Relaxed structures: RhCu3Al6

In RhCu3Al6, every Rh atom was replaced by Co, Ru or Ag. Each began in the structure of RhCu3Al6, and the atoms and the lattice relaxed within its symmetry.

RhCu3Al6 (P3m1), relaxed in PBEsol (our DFT code):
{"group": "P3m1", "cell": {"a": 4.133, "c": 9.948}, "sites": [["Al", "1a", 0, 0, 0.2503], ["Al", "1a", 0, 0, 0.752], ["Al", "1b", "1/3", "2/3", 0.3945], ["Al", "1b", "1/3", "2/3", 0.8952], ["Al", "1c", "2/3", "1/3", 0.0544], ["Al", "1c", "2/3", "1/3", 0.5747], ["Cu", "1a", 0, 0, 0.4979], ["Cu", "1b", "1/3", "2/3", 0.1508], ["Cu", "1b", "1/3", "2/3", 0.6443], ["Rh", "1a", 0, 0, 0.0007]]}

RhCu3Al6 (P3m1), relaxed in AM05 (VASP):
{"group": "P3m1", "cell": {"a": 4.133, "c": 9.952}, "sites": [["Al", "1a", 0, 0, 0.2503], ["Al", "1a", 0, 0, 0.7522], ["Al", "1b", "1/3", "2/3", 0.3944], ["Al", "1b", "1/3", "2/3", 0.8953], ["Al", "1c", "2/3", "1/3", 0.0544], ["Al", "1c", "2/3", "1/3", 0.5748], ["Cu", "1a", 0, 0, 0.4983], ["Cu", "1b", "1/3", "2/3", 0.1502], ["Cu", "1b", "1/3", "2/3", 0.6442], ["Rh", "1a", 0, 0, 0.0008]]}

RhCu3Al6 (P3m1), relaxed in mBEEF (VASP):
{"group": "P3m1", "cell": {"a": 4.131, "c": 9.922}, "sites": [["Al", "1a", 0, 0, 0.2505], ["Al", "1a", 0, 0, 0.7526], ["Al", "1b", "1/3", "2/3", 0.3939], ["Al", "1b", "1/3", "2/3", 0.8954], ["Al", "1c", "2/3", "1/3", 0.0553], ["Al", "1c", "2/3", "1/3", 0.5753], ["Cu", "1a", 0, 0, 0.4976], ["Cu", "1b", "1/3", "2/3", 0.1501], ["Cu", "1b", "1/3", "2/3", 0.6435], ["Rh", "1a", 0, 0, 0.0008]]}

RhCu3Al6 (P3m1), relaxed in HSEsol (our DFT code):
{"group": "P3m1", "cell": {"a": 4.128, "c": 9.919}, "sites": [["Al", "1a", 0, 0, 0.2498], ["Al", "1a", 0, 0, 0.7538], ["Al", "1b", "1/3", "2/3", 0.3946], ["Al", "1b", "1/3", "2/3", 0.8961], ["Al", "1c", "2/3", "1/3", 0.0502], ["Al", "1c", "2/3", "1/3", 0.5756], ["Cu", "1a", 0, 0, 0.4991], ["Cu", "1b", "1/3", "2/3", 0.1503], ["Cu", "1b", "1/3", "2/3", 0.6438], ["Rh", "1a", 0, 0, 0.0015]]}

RhCu3Al6 (P3m1), relaxed in HSE06 (our DFT code):
{"group": "P3m1", "cell": {"a": 4.158, "c": 9.987}, "sites": [["Al", "1a", 0, 0, 0.2497], ["Al", "1a", 0, 0, 0.7543], ["Al", "1b", "1/3", "2/3", 0.3945], ["Al", "1b", "1/3", "2/3", 0.8963], ["Al", "1c", "2/3", "1/3", 0.0488], ["Al", "1c", "2/3", "1/3", 0.5759], ["Cu", "1a", 0, 0, 0.4988], ["Cu", "1b", "1/3", "2/3", 0.1506], ["Cu", "1b", "1/3", "2/3", 0.6444], ["Rh", "1a", 0, 0, 0.0015]]}

CoCu3Al6 (P3m1), relaxed in AM05 (VASP):
{"group": "P3m1", "cell": {"a": 4.077, "c": 9.821}, "sites": [["Al", "1a", 0, 0, 0.2443], ["Al", "1a", 0, 0, 0.76], ["Al", "1b", "1/3", "2/3", 0.3941], ["Al", "1b", "1/3", "2/3", 0.9001], ["Al", "1c", "2/3", "1/3", 0.0452], ["Al", "1c", "2/3", "1/3", 0.5762], ["Co", "1a", 0, 0, 0.0021], ["Cu", "1a", 0, 0, 0.4988], ["Cu", "1b", "1/3", "2/3", 0.147], ["Cu", "1b", "1/3", "2/3", 0.6469]]}

CoCu3Al6 (P3m1), relaxed in LAK (VASP):
{"group": "P3m1", "cell": {"a": 4.113, "c": 9.905}, "sites": [["Al", "1a", 0, 0, 0.2446], ["Al", "1a", 0, 0, 0.7605], ["Al", "1b", "1/3", "2/3", 0.3944], ["Al", "1b", "1/3", "2/3", 0.9003], ["Al", "1c", "2/3", "1/3", 0.0432], ["Al", "1c", "2/3", "1/3", 0.5762], ["Co", "1a", 0, 0, 0.0021], ["Cu", "1a", 0, 0, 0.4984], ["Cu", "1b", "1/3", "2/3", 0.1477], ["Cu", "1b", "1/3", "2/3", 0.6474]]}

CoCu3Al6 (P3m1), relaxed in mBEEF (VASP):
{"group": "P3m1", "cell": {"a": 4.069, "c": 9.798}, "sites": [["Al", "1a", 0, 0, 0.2438], ["Al", "1a", 0, 0, 0.7608], ["Al", "1b", "1/3", "2/3", 0.3938], ["Al", "1b", "1/3", "2/3", 0.9003], ["Al", "1c", "2/3", "1/3", 0.0463], ["Al", "1c", "2/3", "1/3", 0.5759], ["Co", "1a", 0, 0, 0.002], ["Cu", "1a", 0, 0, 0.4972], ["Cu", "1b", "1/3", "2/3", 0.1473], ["Cu", "1b", "1/3", "2/3", 0.6474]]}

CoCu3Al6 (P3m1), relaxed in HSEsol (our DFT code):
{"group": "P3m1", "cell": {"a": 4.065, "c": 9.779}, "sites": [["Al", "1a", 0, 0, 0.2426], ["Al", "1a", 0, 0, 0.7623], ["Al", "1b", "1/3", "2/3", 0.3942], ["Al", "1b", "1/3", "2/3", 0.9011], ["Al", "1c", "2/3", "1/3", 0.0425], ["Al", "1c", "2/3", "1/3", 0.5769], ["Co", "1a", 0, 0, 0.0024], ["Cu", "1a", 0, 0, 0.4994], ["Cu", "1b", "1/3", "2/3", 0.1469], ["Cu", "1b", "1/3", "2/3", 0.6466]]}

CoCu3Al6 (P3m1), relaxed in HSE06 (our DFT code):
{"group": "P3m1", "cell": {"a": 4.095, "c": 9.85}, "sites": [["Al", "1a", 0, 0, 0.2426], ["Al", "1a", 0, 0, 0.7627], ["Al", "1b", "1/3", "2/3", 0.3941], ["Al", "1b", "1/3", "2/3", 0.9012], ["Al", "1c", "2/3", "1/3", 0.0416], ["Al", "1c", "2/3", "1/3", 0.577], ["Co", "1a", 0, 0, 0.0023], ["Cu", "1a", 0, 0, 0.499], ["Cu", "1b", "1/3", "2/3", 0.1472], ["Cu", "1b", "1/3", "2/3", 0.6471]]}

RuCu3Al6 (P3m1), relaxed in PBEsol (our DFT code):
{"group": "P3m1", "cell": {"a": 4.116, "c": 10.065}, "sites": [["Al", "1a", 0, 0, 0.2498], ["Al", "1a", 0, 0, 0.7533], ["Al", "1b", "1/3", "2/3", 0.3954], ["Al", "1b", "1/3", "2/3", 0.8959], ["Al", "1c", "2/3", "1/3", 0.05], ["Al", "1c", "2/3", "1/3", 0.5754], ["Cu", "1a", 0, 0, 0.498], ["Cu", "1b", "1/3", "2/3", 0.1529], ["Cu", "1b", "1/3", "2/3", 0.6427], ["Ru", "1a", 0, 0, 0.0014]]}

RuCu3Al6 (P3m1), relaxed in AM05 (VASP):
{"group": "P3m1", "cell": {"a": 4.115, "c": 10.073}, "sites": [["Al", "1a", 0, 0, 0.2498], ["Al", "1a", 0, 0, 0.7534], ["Al", "1b", "1/3", "2/3", 0.3954], ["Al", "1b", "1/3", "2/3", 0.8959], ["Al", "1c", "2/3", "1/3", 0.0502], ["Al", "1c", "2/3", "1/3", 0.5755], ["Cu", "1a", 0, 0, 0.4983], ["Cu", "1b", "1/3", "2/3", 0.1522], ["Cu", "1b", "1/3", "2/3", 0.6427], ["Ru", "1a", 0, 0, 0.0014]]}

RuCu3Al6 (P3m1), relaxed in mBEEF (VASP):
{"group": "P3m1", "cell": {"a": 4.111, "c": 10.049}, "sites": [["Al", "1a", 0, 0, 0.2497], ["Al", "1a", 0, 0, 0.754], ["Al", "1b", "1/3", "2/3", 0.3949], ["Al", "1b", "1/3", "2/3", 0.8965], ["Al", "1c", "2/3", "1/3", 0.0514], ["Al", "1c", "2/3", "1/3", 0.5756], ["Cu", "1a", 0, 0, 0.4971], ["Cu", "1b", "1/3", "2/3", 0.153], ["Cu", "1b", "1/3", "2/3", 0.6412], ["Ru", "1a", 0, 0, 0.0013]]}

RuCu3Al6 (P3m1), relaxed in HSEsol (our DFT code):
{"group": "P3m1", "cell": {"a": 4.108, "c": 10.054}, "sites": [["Al", "1a", 0, 0, 0.2485], ["Al", "1a", 0, 0, 0.7555], ["Al", "1b", "1/3", "2/3", 0.3956], ["Al", "1b", "1/3", "2/3", 0.8975], ["Al", "1c", "2/3", "1/3", 0.0454], ["Al", "1c", "2/3", "1/3", 0.5767], ["Cu", "1a", 0, 0, 0.4993], ["Cu", "1b", "1/3", "2/3", 0.1527], ["Cu", "1b", "1/3", "2/3", 0.6418], ["Ru", "1a", 0, 0, 0.0018]]}

RuCu3Al6 (P3m1), relaxed in HSE06 (our DFT code):
{"group": "P3m1", "cell": {"a": 4.137, "c": 10.127}, "sites": [["Al", "1a", 0, 0, 0.2482], ["Al", "1a", 0, 0, 0.7563], ["Al", "1b", "1/3", "2/3", 0.3955], ["Al", "1b", "1/3", "2/3", 0.8979], ["Al", "1c", "2/3", "1/3", 0.0436], ["Al", "1c", "2/3", "1/3", 0.5771], ["Cu", "1a", 0, 0, 0.4989], ["Cu", "1b", "1/3", "2/3", 0.153], ["Cu", "1b", "1/3", "2/3", 0.6425], ["Ru", "1a", 0, 0, 0.0017]]}

AgCu3Al6 (P3m1), relaxed in PBEsol (our DFT code):
{"group": "P3m1", "cell": {"a": 4.154, "c": 10.198}, "sites": [["Ag", "1a", 0, 0, 0.9875], ["Al", "1a", 0, 0, 0.2522], ["Al", "1a", 0, 0, 0.7364], ["Al", "1b", "1/3", "2/3", 0.3966], ["Al", "1b", "1/3", "2/3", 0.8862], ["Al", "1c", "2/3", "1/3", 0.095], ["Al", "1c", "2/3", "1/3", 0.5685], ["Cu", "1a", 0, 0, 0.4906], ["Cu", "1b", "1/3", "2/3", 0.156], ["Cu", "1b", "1/3", "2/3", 0.6458]]}

AgCu3Al6 (P3m1), relaxed in AM05 (VASP):
{"group": "P3m1", "cell": {"a": 4.157, "c": 10.182}, "sites": [["Ag", "1a", 0, 0, 0.9884], ["Al", "1a", 0, 0, 0.2523], ["Al", "1a", 0, 0, 0.7371], ["Al", "1b", "1/3", "2/3", 0.3961], ["Al", "1b", "1/3", "2/3", 0.8865], ["Al", "1c", "2/3", "1/3", 0.0948], ["Al", "1c", "2/3", "1/3", 0.5687], ["Cu", "1a", 0, 0, 0.4913], ["Cu", "1b", "1/3", "2/3", 0.1544], ["Cu", "1b", "1/3", "2/3", 0.6451]]}

AgCu3Al6 (P3m1), relaxed in LAK (VASP):
{"group": "P3m1", "cell": {"a": 4.193, "c": 10.339}, "sites": [["Ag", "1a", 0, 0, 0.986], ["Al", "1a", 0, 0, 0.2526], ["Al", "1a", 0, 0, 0.7356], ["Al", "1b", "1/3", "2/3", 0.3964], ["Al", "1b", "1/3", "2/3", 0.8838], ["Al", "1c", "2/3", "1/3", 0.1], ["Al", "1c", "2/3", "1/3", 0.5686], ["Cu", "1a", 0, 0, 0.4902], ["Cu", "1b", "1/3", "2/3", 0.1568], ["Cu", "1b", "1/3", "2/3", 0.6448]]}

AgCu3Al6 (P3m1), relaxed in mBEEF (VASP):
{"group": "P3m1", "cell": {"a": 4.152, "c": 10.169}, "sites": [["Ag", "1a", 0, 0, 0.9877], ["Al", "1a", 0, 0, 0.2526], ["Al", "1a", 0, 0, 0.7368], ["Al", "1b", "1/3", "2/3", 0.3965], ["Al", "1b", "1/3", "2/3", 0.8863], ["Al", "1c", "2/3", "1/3", 0.0916], ["Al", "1c", "2/3", "1/3", 0.5683], ["Cu", "1a", 0, 0, 0.4911], ["Cu", "1b", "1/3", "2/3", 0.1579], ["Cu", "1b", "1/3", "2/3", 0.6459]]}

AgCu3Al6 (P3m1), relaxed in HSEsol (our DFT code):
{"group": "P3m1", "cell": {"a": 4.151, "c": 10.166}, "sites": [["Ag", "1a", 0, 0, 0.9885], ["Al", "1a", 0, 0, 0.2523], ["Al", "1a", 0, 0, 0.7373], ["Al", "1b", "1/3", "2/3", 0.3961], ["Al", "1b", "1/3", "2/3", 0.8863], ["Al", "1c", "2/3", "1/3", 0.0935], ["Al", "1c", "2/3", "1/3", 0.5693], ["Cu", "1a", 0, 0, 0.4913], ["Cu", "1b", "1/3", "2/3", 0.1549], ["Cu", "1b", "1/3", "2/3", 0.6452]]}

AgCu3Al6 (P3m1), relaxed in HSE06 (our DFT code):
{"group": "P3m1", "cell": {"a": 4.184, "c": 10.258}, "sites": [["Ag", "1a", 0, 0, 0.9879], ["Al", "1a", 0, 0, 0.2523], ["Al", "1a", 0, 0, 0.7373], ["Al", "1b", "1/3", "2/3", 0.3961], ["Al", "1b", "1/3", "2/3", 0.8858], ["Al", "1c", "2/3", "1/3", 0.0944], ["Al", "1c", "2/3", "1/3", 0.5692], ["Cu", "1a", 0, 0, 0.4909], ["Cu", "1b", "1/3", "2/3", 0.1554], ["Cu", "1b", "1/3", "2/3", 0.6455]]}
